Relaxed structures: Fm-3m Al(111) on P6322 BaAl2O4(10-10)

13 cells of Al(111) on 2 of BaAl2O4(10-10), with [13-4] along [1-21-3]; the film is strained by +2.2% and +1.0% in the plane and −1.0% along its normal. The learned potential PET-MAD placed the film on the substrate, for up to three pairs of terminations. DFT then relaxed up to 6 Å on each side of the interface, with the rest of the substrate held and the rest of the film rigid, and the same atoms of each slab alone.

The interface (Al118Ba20O80), relaxed in r2SCAN+rVV10:
218
Lattice="5.1834 8.8667 0 -5.1834 8.8667 0 0 0 48" pbc="T T F"
O 1.029 4.288 6.774
O -1.03 9.014 6.78
O 4.153 9.014 6.78
O 1.029 13.155 6.774
Ba -2.591 11.085 6.89
Ba 2.593 11.085 6.89
Ba -2.59 6.656 7.012
Ba 2.594 6.656 7.012
O 0 6.649 8.039
O 0 15.515 8.039
Al 0.137 4.872 8.129
Al -0.135 8.427 8.132
Al 0.137 13.738 8.129
Al -0.135 17.294 8.132
O -1.553 4.395 8.327
O -3.629 8.903 8.331
O 1.555 8.903 8.331
O -1.553 13.262 8.327
O 1.014 4.578 9.647
O -1.015 8.718 9.648
O 4.169 8.718 9.648
O 1.014 13.444 9.647
Al -2.647 9.329 9.726
Al 2.536 9.329 9.726
O -2.589 11.083 9.699
O 2.595 11.083 9.699
Al -2.535 12.838 9.724
Al 2.648 12.838 9.724
Ba 0 2.219 11.227
O -1.786 4.4 11.241
Ba 0 6.651 11.179
O -3.4 8.9 11.242
O 1.783 8.9 11.242
Ba 0 11.086 11.227
O -1.786 13.267 11.241
Ba 0 15.517 11.179
Al -2.592 4.911 12.71
Al 2.592 4.911 12.71
O -2.592 6.65 12.71
O 2.592 6.65 12.71
Al -2.592 8.389 12.71
Al 2.592 8.389 12.71
O 0.911 4.433 12.792
O -0.911 8.867 12.792
O 4.272 8.867 12.792
O 0.911 13.3 12.792
O -1.68 4.433 14.124
O -3.503 8.867 14.124
O 1.68 8.867 14.124
O -1.68 13.3 14.124
Al 0 0.477 14.206
O 0 2.217 14.206
Al 0 3.956 14.206
Al 0 9.344 14.206
O 0 11.083 14.206
Al 0 12.822 14.206
O 0.769 4.433 15.703
Ba -2.592 6.65 15.703
Ba 2.592 6.65 15.703
O -0.769 8.867 15.703
O 4.415 8.867 15.703
Ba -2.592 11.083 15.703
Ba 2.592 11.083 15.703
O 0.769 13.3 15.703
Al 0 4.911 17.199
O 0 6.65 17.199
Al 0 8.389 17.199
Al 0 13.777 17.199
O 0 15.517 17.199
Al 0 17.256 17.199
O -1.68 4.433 17.281
O -3.503 8.867 17.281
O 1.68 8.867 17.281
O -1.68 13.3 17.281
O 0.911 4.433 18.613
O -0.911 8.867 18.613
O 4.272 8.867 18.613
O 0.911 13.3 18.613
Al -2.592 9.344 18.695
Al 2.592 9.344 18.695
O -2.592 11.083 18.695
O 2.592 11.083 18.695
Al -2.592 12.822 18.695
Al 2.592 12.822 18.695
Ba 0 2.217 20.191
O -1.823 4.433 20.191
Ba 0 6.65 20.191
O -3.361 8.867 20.191
O 1.823 8.867 20.191
Ba 0 11.083 20.191
O -1.823 13.3 20.191
Ba 0 15.517 20.191
Al -2.592 4.911 21.688
Al 2.592 4.911 21.688
O -2.592 6.65 21.688
O 2.592 6.65 21.688
Al -2.592 8.389 21.688
Al 2.592 8.389 21.688
O 0.911 4.433 21.77
O -0.911 8.867 21.77
O 4.272 8.867 21.77
O 0.911 13.3 21.77
O -1.685 4.417 23.096
O -3.497 8.886 23.095
O 1.672 8.864 23.096
O 0.002 11.085 23.08
O -1.671 13.305 23.097
Al 0 0.464 23.218
O -0.003 2.216 23.245
Al 0.001 3.967 23.217
Al -0.009 9.357 23.177
Al 0.011 12.814 23.18
Ba -2.588 6.655 24.587
Ba 2.59 6.652 24.611
Ba 2.58 11.03 24.64
Ba -2.577 11.139 24.64
O 0.72 4.507 24.733
O 4.471 8.784 24.735
O -0.802 8.987 24.682
O 0.802 13.185 24.688
O -0.427 6.695 26.062
O 0.457 15.478 26.085
Al -0.13 4.991 26.216
Al -0.095 8.396 26.175
O 1.646 8.652 26.153
O -1.632 13.542 26.166
Al 0.111 13.78 26.188
Al 0.138 17.179 26.225
O -1.656 4.13 26.323
O -3.519 9.178 26.319
O -0.824 9.311 27.522
O 0.844 12.86 27.534
O 0.964 4.8 27.599
O 4.228 8.513 27.608
Al 2.503 8.954 27.622
Al -2.504 13.216 27.62
Al -2.584 9.677 27.694
Al 2.599 12.492 27.7
O 2.562 10.713 27.824
O -2.535 11.458 27.804
Al -0.316 9.616 29.347
Al 0.356 12.58 29.373
Al 0.706 4.984 29.455
Al 4.499 8.346 29.466
Al -2.31 11.602 29.748
Al 1.631 7.695 29.809
Al 2.416 10.583 29.767
Al -1.617 14.479 29.821
Al -1.151 6.999 29.937
Al 1.156 15.196 29.939
Al 0.013 2.225 29.981
Al -1.943 4.397 30.031
Al -3.223 8.924 30.027
Al 2.841 8.843 32.045
Al 1.242 3.387 32.101
Al 2.001 6.081 32.076
Al 0.063 8.204 32.108
Al -1.92 10.179 32.127
Al 0.829 10.888 32.052
Al -1.166 12.909 32.073
Al 1.557 13.588 32.145
Al -0.406 15.688 32.131
Al -1.571 2.702 32.172
Al -0.719 5.44 32.188
Al -2.752 7.438 32.205
Al -4.774 9.519 32.191
Al -0.362 3.831 34.401
Al 2.429 4.513 34.401
Al -2.356 5.877 34.401
Al 0.435 6.559 34.401
Al 3.226 7.241 34.401
Al -4.35 7.923 34.401
Al -1.559 8.605 34.401
Al 1.232 9.287 34.401
Al 4.023 9.969 34.401
Al -3.552 10.651 34.401
Al -0.761 11.333 34.401
Al 2.03 12.015 34.401
Al 0.036 14.062 34.401
Al 0.036 2.239 36.673
Al -1.957 4.285 36.673
Al 0.834 4.968 36.673
Al -1.16 7.014 36.673
Al 1.631 7.696 36.673
Al 4.422 8.378 36.673
Al -3.154 9.06 36.673
Al -0.362 9.742 36.673
Al 2.429 10.424 36.673
Al -2.356 11.788 36.673
Al 0.435 12.47 36.673
Al -1.559 14.516 36.673
Al 1.232 15.198 36.673
Al -1.552 2.686 38.942
Al 1.239 3.368 38.942
Al -0.755 5.414 38.942
Al 2.036 6.096 38.942
Al -2.749 7.46 38.942
Al 0.043 8.143 38.942
Al 2.834 8.825 38.942
Al -4.742 9.507 38.942
Al -1.951 10.189 38.942
Al 0.84 10.871 38.942
Al -1.154 12.917 38.942
Al 1.637 13.599 38.942
Al -0.356 15.645 38.942
Al -0.357 3.824 41.24
Al 2.434 4.506 41.24
Al -2.351 5.87 41.24
Al 0.44 6.552 41.24
Al 3.231 7.234 41.24
Al -4.345 7.916 41.24
Al -1.554 8.598 41.24
Al 1.237 9.28 41.24
Al 4.029 9.962 41.24
Al -3.547 10.644 41.24
Al -0.756 11.326 41.24
Al 2.035 12.008 41.24
Al 0.041 14.055 41.24

The strained slab of Fm-3m Al(111) alone (Al78), relaxed in r2SCAN+rVV10:
78
Lattice="5.1834 8.8667 0 -5.1834 8.8667 0 0 0 25.6" pbc="T T F"
Al 0.034 2.258 7.068
Al -1.959 4.304 7.068
Al 0.832 4.986 7.068
Al -1.162 7.032 7.068
Al 1.629 7.714 7.068
Al 4.42 8.396 7.068
Al -3.155 9.078 7.068
Al -0.364 9.76 7.068
Al 2.427 10.442 7.068
Al -2.358 11.806 7.068
Al 0.433 12.489 7.068
Al -1.56 14.535 7.068
Al 1.23 15.217 7.068
Al -1.562 2.708 9.394
Al 1.229 3.39 9.394
Al -0.765 5.436 9.394
Al 2.026 6.118 9.394
Al -2.758 7.482 9.394
Al 0.033 8.164 9.394
Al 2.824 8.846 9.394
Al -4.752 9.528 9.394
Al -1.961 10.21 9.394
Al 0.83 10.892 9.394
Al -1.163 12.938 9.394
Al 1.628 13.62 9.394
Al -0.366 15.666 9.394
Al -0.352 3.841 11.663
Al 2.439 4.523 11.663
Al -2.346 5.887 11.663
Al 0.446 6.569 11.663
Al 3.236 7.251 11.663
Al -4.339 7.933 11.663
Al -1.548 8.615 11.663
Al 1.243 9.297 11.663
Al 4.034 9.979 11.663
Al -3.542 10.661 11.663
Al -0.751 11.344 11.663
Al 2.04 12.025 11.663
Al 0.047 14.072 11.663
Al 0.047 2.249 13.935
Al -1.947 4.296 13.935
Al 0.844 4.978 13.935
Al -1.149 7.024 13.935
Al 1.642 7.706 13.935
Al 4.433 8.388 13.935
Al -3.143 9.07 13.935
Al -0.352 9.752 13.935
Al 2.439 10.434 13.935
Al -2.346 11.798 13.935
Al 0.445 12.48 13.935
Al -1.548 14.526 13.935
Al 1.243 15.208 13.935
Al -1.542 2.696 16.204
Al 1.249 3.378 16.204
Al -0.744 5.425 16.204
Al 2.047 6.107 16.204
Al -2.738 7.471 16.204
Al 0.053 8.153 16.204
Al 2.844 8.835 16.204
Al -4.732 9.517 16.204
Al -1.941 10.199 16.204
Al 0.85 10.881 16.204
Al -1.143 12.927 16.204
Al 1.648 13.609 16.204
Al -0.346 15.655 16.204
Al -0.347 3.834 18.502
Al 2.444 4.516 18.502
Al -2.341 5.88 18.502
Al 0.451 6.562 18.502
Al 3.242 7.244 18.502
Al -4.334 7.926 18.502
Al -1.543 8.608 18.502
Al 1.248 9.29 18.502
Al 4.039 9.973 18.502
Al -3.537 10.655 18.502
Al -0.746 11.337 18.502
Al 2.046 12.019 18.502
Al 0.052 14.065 18.502

The interface (Al118Ba20O80), relaxed in r2SCAN+rVV10:
218
Lattice="5.1834 8.8667 0 -5.1834 8.8667 0 0 0 50.4" pbc="T T F"
O 0.01 6.65 7.617
O 0.01 15.516 7.617
O -1.655 4.227 7.768
O -3.524 9.083 7.767
O 1.659 9.083 7.767
O -1.655 13.094 7.768
Al -0.186 5.011 7.929
Al 0.196 8.29 7.933
Al -0.186 13.877 7.929
Al 0.196 17.156 7.933
O 0.925 4.395 9.06
O -0.921 8.896 9.062
O 4.262 8.896 9.062
O 0.925 13.262 9.06
Al -2.591 9.407 9.187
Al 2.592 9.407 9.187
Al -2.585 12.759 9.188
Al 2.598 12.759 9.188
O -2.585 11.083 9.663
O 2.599 11.083 9.663
O -1.822 4.617 10.621
O -3.358 8.683 10.619
O 1.825 8.683 10.619
O -1.822 13.484 10.621
Ba 0.003 2.218 10.681
Ba 0.003 11.084 10.681
Ba -0.001 6.651 10.894
Ba -0.001 15.518 10.894
Al -2.584 4.919 12.168
Al 2.599 4.919 12.168
Al -2.598 8.382 12.168
Al 2.585 8.382 12.168
O 0.919 4.433 12.252
O -2.59 6.651 12.32
O 2.593 6.651 12.32
O -0.918 8.867 12.252
O 4.266 8.867 12.252
O 0.919 13.3 12.252
O -1.68 4.433 13.582
O -3.503 8.867 13.582
O 1.68 8.867 13.582
O -1.68 13.3 13.582
Al 0 0.477 13.664
O 0 2.217 13.664
Al 0 3.956 13.664
Al 0 9.344 13.664
O 0 11.083 13.664
Al 0 12.822 13.664
O 0.769 4.433 15.16
Ba -2.592 6.65 15.16
Ba 2.592 6.65 15.16
O -0.769 8.867 15.16
O 4.415 8.867 15.16
Ba -2.592 11.083 15.16
Ba 2.592 11.083 15.16
O 0.769 13.3 15.16
O -1.68 4.433 16.739
Al 0 4.911 16.657
O 0 6.65 16.657
Al 0 8.389 16.657
O -3.503 8.867 16.739
O 1.68 8.867 16.739
O -1.68 13.3 16.739
Al 0 13.777 16.657
O 0 15.517 16.657
Al 0 17.256 16.657
O 0.911 4.433 18.071
O -0.911 8.867 18.071
O 4.272 8.867 18.071
O 0.911 13.3 18.071
Al -2.592 9.344 18.153
Al 2.592 9.344 18.153
O -2.592 11.083 18.153
O 2.592 11.083 18.153
Al -2.592 12.822 18.153
Al 2.592 12.822 18.153
Ba 0 2.217 19.649
O -1.823 4.433 19.649
Ba 0 6.65 19.649
O -3.361 8.867 19.649
O 1.823 8.867 19.649
Ba 0 11.083 19.649
O -1.823 13.3 19.649
Ba 0 15.517 19.649
Al -2.592 4.911 21.146
Al 2.592 4.911 21.146
O -2.592 6.65 21.146
O 2.592 6.65 21.146
Al -2.592 8.389 21.146
Al 2.592 8.389 21.146
O 0.911 4.433 21.228
O -0.911 8.867 21.228
O 4.272 8.867 21.228
O 0.911 13.3 21.228
Al 0 0.477 22.642
O 0 2.217 22.642
Al 0 3.956 22.642
O -1.68 4.433 22.56
O -3.503 8.867 22.56
O 1.68 8.867 22.56
Al 0 9.344 22.642
O 0 11.083 22.642
Al 0 12.822 22.642
O -1.68 13.3 22.56
O 0.773 4.465 24.13
Ba 2.595 6.648 24.134
Ba -2.596 6.651 24.069
O 4.41 8.844 24.13
O -0.787 8.895 24.136
O 0.791 13.27 24.134
Ba 2.57 11.021 24.183
Ba -2.57 11.141 24.189
Al -0.037 4.88 25.625
O -0.309 6.609 25.589
Al -0.079 8.348 25.633
Al 0.073 13.812 25.627
O 0.273 15.553 25.572
Al 0.031 17.286 25.623
O -1.6 4.123 25.813
O 1.634 8.675 25.756
O -3.574 9.144 25.821
O -1.635 13.466 25.753
O 0.951 4.548 27.025
O 4.231 8.762 27.023
O 0.955 13.261 27.041
O -0.946 8.918 27.05
Al 2.524 9.123 27.217
Al -2.584 9.506 27.231
O 2.438 10.893 27.231
O -2.462 11.265 27.231
Al 2.585 12.65 27.221
Al -2.531 13.036 27.217
Ba -0.001 2.215 28.234
Ba -0.253 6.636 28.483
Ba -0.004 11.099 28.55
Ba 0.255 15.537 28.464
O 1.853 8.391 28.649
O -1.84 13.756 28.645
O -1.808 4.284 28.701
O -3.37 9.007 28.715
Al 2.18 8.266 30.422
Al -2.145 13.904 30.422
Al -1.931 4.139 30.526
Al -3.268 9.163 30.545
Al 0.96 3.248 31.382
Al -2.517 6.66 31.429
Al -0.502 8.768 31.422
Al 4.266 10.042 31.409
Al 0.524 13.435 31.416
Al 0.541 5.999 31.545
Al 1.611 10.809 31.503
Al -1.549 11.359 31.506
Al -0.457 16.165 31.521
Al 0.697 1.642 33.672
Al -0.128 4.393 33.705
Al -2.902 5.055 33.669
Al 1.95 6.471 33.741
Al -0.898 7.121 33.7
Al -3.712 7.812 33.679
Al 3.857 8.505 33.735
Al 1.107 9.139 33.702
Al -1.741 9.825 33.735
Al 3.103 11.241 33.702
Al 0.271 11.882 33.717
Al -2.546 12.616 33.68
Al -0.53 14.593 33.752
Al -0.526 2.789 35.99
Al 1.468 4.835 35.99
Al -1.323 5.517 35.99
Al 3.461 6.881 35.99
Al 0.67 7.563 35.99
Al -2.121 8.245 35.99
Al -4.912 8.927 35.99
Al 2.664 9.609 35.99
Al -0.127 10.291 35.99
Al -2.918 10.973 35.99
Al 1.866 12.337 35.99
Al -0.925 13.019 35.99
Al 1.069 15.066 35.99
Al 1.069 3.243 38.262
Al -1.722 3.925 38.262
Al 3.062 5.289 38.262
Al 0.271 5.971 38.262
Al -2.52 6.653 38.262
Al 2.265 8.018 38.262
Al -0.526 8.7 38.262
Al -3.317 9.382 38.262
Al 4.259 10.064 38.262
Al 1.468 10.746 38.262
Al -1.323 11.428 38.262
Al 0.67 13.474 38.262
Al -0.127 16.202 38.262
Al 0.664 1.644 40.531
Al -0.134 4.372 40.531
Al -2.925 5.054 40.531
Al 1.86 6.418 40.531
Al -0.931 7.1 40.531
Al -3.722 7.782 40.531
Al 3.854 8.464 40.531
Al 1.062 9.146 40.531
Al -1.728 9.829 40.531
Al 3.056 11.193 40.531
Al 0.265 11.875 40.531
Al -2.526 12.557 40.531
Al -0.532 14.603 40.531
Al -0.531 2.782 42.829
Al 1.462 4.828 42.829
Al -1.329 5.51 42.829
Al 3.456 6.874 42.829
Al 0.665 7.556 42.829
Al -2.126 8.238 42.829
Al -4.917 8.92 42.829
Al 2.659 9.602 42.829
Al -0.132 10.284 42.829
Al -2.924 10.966 42.829
Al 1.861 12.33 42.829
Al -0.93 13.012 42.829
Al 1.064 15.059 42.829
